Relaxed structures: NaNbS6

In NaNbS6, one S atom in 24 (site 1 of 6) was replaced by Cl or Te. All runs used one cell of 32 atoms, in which the atoms and the lattice relaxed.

NaNbS6 (Cc), relaxed in r2SCAN+D3(BJ)-ATM:
{"group": "Cc", "cell": {"a": 7.428, "b": 12.605, "c": 7.203, "beta": 97.22}, "sites": [["Na", "4a", 0.0004, 0.1687, 0.9972], ["Nb", "4a", 0.4937, 0.0138, 0.2409], ["S", "4a", 0.1045, 0.3034, 0.6686], ["S", "4a", 0.1623, 0.0289, 0.2945], ["S", "4a", 0.1927, 0.3574, 0.211], ["S", "4a", 0.2486, 0.4722, 0.0239], ["S", "4a", 0.3399, 0.1105, 0.4835], ["S", "4a", 0.3984, 0.1408, 0.9768]]}

NaNbS6 (Cc), relaxed in HISS:
{"group": "Cc", "cell": {"a": 7.575, "b": 12.892, "c": 7.142, "beta": 97.28}, "sites": [["Na", "4a", 0.0035, 0.1687, 0.9916], ["Nb", "4a", 0.4934, 0.0126, 0.2425], ["S", "4a", 0.1005, 0.3096, 0.6677], ["S", "4a", 0.1713, 0.0291, 0.2945], ["S", "4a", 0.1892, 0.3613, 0.2109], ["S", "4a", 0.2398, 0.4743, 0.0276], ["S", "4a", 0.343, 0.1082, 0.483], ["S", "4a", 0.3998, 0.1353, 0.9787]]}

Cl substituting for S (site 1 of 6) in NaNbS6 (Cc), 1 in 24, spin-polarized, relaxed in HSE06:
32
Lattice="-7.593 0.031 0.0521 2.9144 -6.6483 7.3919 2.8614 6.3366 7.1268" pbc="T T T"
Nb -4.208 0.161 1.737
S -6.653 0.466 2.258
Na -0.181 -2.291 3.37
Cl -4.925 -1.925 3.413
S -2.472 0.244 3.632
S -5.383 1.3 3.622
S 0.004 4.003 4.714
S -2.915 1.634 5.065
S 0.611 -4.7 5.399
Nb -4.352 -0.336 5.385
S -2.805 -2.256 5.663
S 0.792 -0.582 5.7
S -2.291 4.992 6.974
S 1.842 -1.581 7.14
S -2.516 -0.918 7.134
S 2.44 1.4 7.122
Na -0.742 2.046 7.075
S -1.825 -4.926 7.291
S 0.703 6.09 7.273
Na 2.78 -4.429 7.486
S 0.205 4.558 8.53
S -0.477 -4.173 8.627
S -3.757 1.973 8.567
S -3.383 -1.688 8.86
Nb 2.426 -0.021 9.205
S -0.045 0.306 9.419
S 1.531 -1.952 10.768
S 1.063 1.32 10.829
Na -1.464 -2.376 10.92
S 4.03 0.159 11.232
Nb 1.979 -0.35 12.666
S -0.514 -0.576 13.051

Cl substituting for S (site 1 of 6) in NaNbS6 (Cc), 1 in 24, spin-polarized, relaxed in PBEsol:
32
Lattice="-7.3937 0.0155 0.0455 2.8314 -6.5279 7.3627 2.8045 6.1826 7.0545" pbc="T T T"
Nb -4.09 0.149 1.72
S 0.865 0.415 2.214
Na -0.224 -2.225 3.4
Cl -4.766 -1.945 3.355
S -2.327 0.261 3.567
S -5.236 1.273 3.628
S 0.031 3.838 4.611
S -2.815 1.66 5.008
Nb -4.175 -0.376 5.315
S 0.58 -4.585 5.419
S -2.621 -2.296 5.551
S 0.767 -0.601 5.656
S -2.221 4.802 6.927
S -2.336 -0.919 6.994
S 2.373 1.359 7.04
Na -0.69 1.945 6.983
S 1.851 -1.579 7.125
S -1.856 -4.855 7.233
S 0.757 5.947 7.157
Na 2.623 -4.339 7.578
S -3.643 1.955 8.515
S 0.276 4.408 8.451
S -0.495 -4.048 8.559
S -3.299 -1.648 8.851
Nb 2.369 -0.02 9.141
S -0.101 0.229 9.352
S 1.454 -1.969 10.649
S 0.991 1.268 10.79
Na -1.504 -2.414 10.91
S 3.975 0.135 11.123
Nb 1.924 -0.408 12.564
S -0.562 -0.636 12.984

Cl substituting for S (site 1 of 6) in NaNbS6 (Cc), 1 in 24, spin-polarized, relaxed in r2SCAN:
32
Lattice="-7.4835 0.0145 0.0565 2.8545 -6.547 7.4573 2.8299 6.247 7.1854" pbc="T T T"
Nb -4.131 0.151 1.757
S -6.597 0.437 2.269
Na -0.211 -2.242 3.424
Cl -4.852 -1.964 3.452
S -5.334 1.287 3.641
S -2.39 0.266 3.671
S 0.048 3.89 4.748
S -2.868 1.658 5.107
S 0.618 -4.597 5.438
Nb -4.289 -0.34 5.427
S -2.741 -2.269 5.69
S 0.729 -0.561 5.736
S -2.258 4.879 7.041
Na -0.731 2.002 7.124
S 1.777 -1.564 7.194
S -2.426 -0.945 7.174
S 2.384 1.427 7.186
S 0.765 5.971 7.326
S -1.809 -4.828 7.372
Na 2.703 -4.356 7.577
S 0.261 4.449 8.612
S -0.452 -4.068 8.709
S -3.711 1.987 8.654
S -3.353 -1.685 8.939
Nb 2.376 -0.011 9.279
S -0.11 0.286 9.512
S 1.501 -1.968 10.867
S 0.994 1.319 10.926
Na -1.493 -2.36 11.045
S 4.003 0.177 11.303
Nb 1.955 -0.355 12.775
S -0.549 -0.581 13.181

Cl substituting for S (site 1 of 6) in NaNbS6 (Cc), 1 in 24, spin-polarized, relaxed in r2SCAN+D3(BJ)-ATM:
32
Lattice="-7.3643 0.0136 0.057 2.8077 -6.4322 7.4256 2.7847 6.1431 7.1594" pbc="T T T"
Nb -4.049 0.138 1.754
S -6.52 0.425 2.249
Na -0.233 -2.204 3.415
Cl -4.776 -1.957 3.435
S -5.264 1.286 3.614
S -2.318 0.275 3.667
S 0.078 3.793 4.734
S -2.813 1.67 5.09
S 0.637 -4.484 5.406
Nb -4.228 -0.324 5.403
S -2.706 -2.263 5.661
S 0.673 -0.537 5.701
S -2.23 4.772 7.017
S 2.326 1.449 7.147
Na -0.733 1.953 7.109
S 1.713 -1.538 7.162
S -2.369 -0.951 7.15
S 0.796 5.853 7.297
S -1.764 -4.72 7.35
Na 2.662 -4.265 7.55
S -3.647 1.991 8.614
S 0.294 4.335 8.584
S -0.399 -3.969 8.68
S -3.307 -1.69 8.904
Nb 2.322 0.001 9.236
S -0.159 0.282 9.485
S 1.476 -1.963 10.827
S 0.948 1.322 10.887
Na -1.478 -2.313 11.02
S 3.967 0.192 11.24
Nb 1.932 -0.344 12.726
S -0.567 -0.563 13.139

Cl substituting for S (site 1 of 6) in NaNbS6 (Cc), 1 in 24, spin-polarized, relaxed in HISS:
32
Lattice="-7.5262 0.0362 0.036 2.9091 -6.6024 7.379 2.8467 6.2823 7.1086" pbc="T T T"
Nb -4.16 0.159 1.722
S -6.601 0.454 2.238
Na -0.195 -2.281 3.368
Cl -4.88 -1.912 3.399
S -2.436 0.243 3.622
S -5.348 1.295 3.585
S 0.022 3.97 4.705
S -2.868 1.628 5.035
S 0.641 -4.652 5.369
Nb -4.312 -0.322 5.361
S -2.783 -2.243 5.642
S 0.775 -0.576 5.687
S -2.273 4.954 6.938
S 1.812 -1.577 7.107
S -2.476 -0.927 7.112
S 2.433 1.411 7.108
Na -0.738 2.017 7.063
S 0.723 6.028 7.25
S -1.765 -4.863 7.29
Na 2.777 -4.4 7.468
S -3.687 1.952 8.516
S 0.226 4.506 8.489
S -0.415 -4.14 8.612
S -3.314 -1.711 8.81
Nb 2.419 -0.029 9.174
S -0.043 0.298 9.403
S 1.549 -1.959 10.757
S 1.063 1.309 10.791
Na -1.427 -2.356 10.896
S 4.028 0.159 11.201
Nb 1.994 -0.346 12.637
S -0.489 -0.566 13.021

Te substituting for S (site 1 of 6) in NaNbS6 (Cc), 1 in 24, relaxed in HSE06:
32
Lattice="-7.683 -0.0164 0.0503 2.9084 -6.5807 7.2026 2.9369 6.4951 7.1114" pbc="T T T"
Nb -4.086 0.149 1.713
S -6.591 0.315 2.119
Te -5.128 -2.109 3.357
S -5.448 1.302 3.493
Na -0.82 -2.278 3.837
S -2.514 0.267 3.791
S 0.175 4.057 4.683
S -3.547 -2.551 5.079
S -3.048 1.729 5.118
Nb -4.551 -0.228 5.393
S 0.626 -0.408 5.697
S 2.153 1.69 6.961
Na -0.796 2.175 7.02
S -2.032 5.079 6.984
S -1.681 -4.849 7.063
S 1.751 -1.427 7.066
Na -4.676 -4.393 7.164
S 0.941 6.191 7.28
S -2.957 -0.313 7.445
S -0.339 -4.108 8.42
S -4.24 2.466 8.384
S 0.36 4.708 8.579
S -3.504 -1.794 8.745
Nb 2.643 0.164 8.897
S 0.158 0.381 9.28
S 1.721 -1.771 10.557
Na -1.349 -2.292 10.709
S 1.301 1.356 10.66
S 4.264 0.319 10.929
S 3.694 1.745 12.283
Nb 2.211 -0.235 12.474
S -0.282 -0.475 12.85

Te substituting for S (site 1 of 6) in NaNbS6 (Cc), 1 in 24, relaxed in PBEsol:
32
Lattice="-7.4767 -0.0035 0.0109 2.8786 -6.4691 7.1664 2.8843 6.3487 7.0523" pbc="T T T"
Nb -3.957 0.171 1.67
S -6.462 0.306 2.094
Te -4.972 -2.133 3.266
S -5.294 1.298 3.474
S -2.358 0.271 3.702
Na -0.741 -2.227 3.773
S 0.193 3.904 4.591
S -3.396 -2.562 5.026
S 0.798 -4.625 5.138
S -2.915 1.726 5.06
Nb -4.386 -0.246 5.312
S 0.595 -0.419 5.662
S 2.101 1.663 6.877
S -1.95 4.937 6.937
S -1.621 -4.748 6.972
S 1.731 -1.445 7.047
Na -0.812 2.123 7.044
Na -4.576 -4.305 7.172
S 1.012 6.057 7.161
S -2.769 -0.313 7.323
S -0.26 -3.977 8.328
S -4.057 2.479 8.259
S 0.4 4.569 8.492
S -3.333 -1.792 8.653
Nb 2.627 0.161 8.82
S 0.145 0.35 9.224
S 1.696 -1.773 10.43
S 1.311 1.338 10.608
Na -1.304 -2.276 10.679
S 4.271 0.292 10.814
Nb 2.227 -0.271 12.364
S -0.261 -0.498 12.767

Te substituting for S (site 1 of 6) in NaNbS6 (Cc), 1 in 24, relaxed in r2SCAN:
32
Lattice="-7.5813 -0.0231 0.0451 2.8693 -6.4831 7.2749 2.9093 6.4067 7.1852" pbc="T T T"
Nb -4.024 0.157 1.722
S -6.548 0.305 2.144
Te -5.039 -2.152 3.385
S -5.395 1.295 3.521
Na -0.783 -2.236 3.847
S -2.426 0.289 3.805
S 0.198 3.947 4.743
S -3.471 -2.558 5.142
S -2.983 1.736 5.157
Nb -4.483 -0.236 5.435
S 0.579 -0.402 5.753
S 2.12 1.717 7.03
S -1.656 -4.726 7.143
S 1.709 -1.42 7.135
Na -0.82 2.144 7.134
S -2.018 4.995 7.056
Na -4.658 -4.332 7.271
S 0.99 6.083 7.325
S -2.867 -0.331 7.497
S -0.304 -3.997 8.51
S -4.161 2.477 8.46
S 0.387 4.616 8.658
S -3.431 -1.802 8.818
Nb 2.613 0.174 8.978
S 0.113 0.371 9.377
S 1.7 -1.798 10.669
Na -1.348 -2.258 10.847
S 1.263 1.353 10.761
S 4.258 0.339 11.017
S 3.668 1.753 12.394
Nb 2.191 -0.239 12.593
S -0.317 -0.459 12.99

Te substituting for S (site 1 of 6) in NaNbS6 (Cc), 1 in 24, relaxed in r2SCAN+D3(BJ)-ATM:
32
Lattice="-7.4574 -0.0281 0.0364 2.8259 -6.3783 7.2432 2.8741 6.3091 7.1558" pbc="T T T"
Nb -3.952 0.155 1.708
S -6.479 0.3 2.132
Te -4.95 -2.154 3.358
S -5.321 1.294 3.496
Na -0.743 -2.191 3.813
S -2.349 0.302 3.776
S 0.224 3.85 4.727
S -3.388 -2.543 5.116
S -2.911 1.744 5.126
S 0.766 -4.556 5.178
Nb -4.404 -0.229 5.4
S 0.535 -0.389 5.727
S 2.085 1.723 6.998
S -1.991 4.901 7.024
S -1.624 -4.618 7.107
S 1.668 -1.412 7.097
Na -0.833 2.11 7.134
Na -4.605 -4.266 7.266
S 1.021 5.974 7.28
S -2.781 -0.341 7.447
S -4.056 2.463 8.41
S -0.263 -3.902 8.469
S 0.415 4.516 8.618
S -3.349 -1.811 8.763
Nb 2.58 0.17 8.933
S 0.079 0.356 9.338
S 1.678 -1.804 10.621
S 1.234 1.348 10.708
Na -1.332 -2.222 10.823
S 4.232 0.342 10.957
Nb 2.169 -0.235 12.533
S -0.337 -0.445 12.936

Te substituting for S (site 1 of 6) in NaNbS6 (Cc), 1 in 24, relaxed in HISS:
32
Lattice="-7.6297 -0.0202 0.039 2.8953 -6.5266 7.1773 2.9302 6.4442 7.0861" pbc="T T T"
Nb -4.055 0.137 1.7
S -6.555 0.295 2.105
Te -5.077 -2.118 3.352
S -5.423 1.29 3.457
Na -0.791 -2.252 3.801
S -2.487 0.269 3.771
S 0.2 4.025 4.671
S -3.502 -2.532 5.056
S -3.011 1.728 5.078
Nb -4.514 -0.221 5.363
S 0.616 -0.398 5.68
S 2.154 1.696 6.948
S -2.021 5.035 6.939
S 1.734 -1.417 7.027
Na -0.795 2.154 6.998
S -1.657 -4.791 7.052
Na -4.653 -4.362 7.146
S 0.953 6.136 7.247
S -2.922 -0.32 7.407
S -4.182 2.444 8.344
S -0.312 -4.074 8.393
S 0.392 4.66 8.529
S -3.458 -1.794 8.69
Nb 2.636 0.158 8.863
S 0.157 0.367 9.245
S 1.732 -1.775 10.531
S 1.289 1.348 10.605
Na -1.332 -2.272 10.669
S 4.253 0.328 10.888
S 3.689 1.745 12.227
Nb 2.21 -0.225 12.425
S -0.276 -0.463 12.803
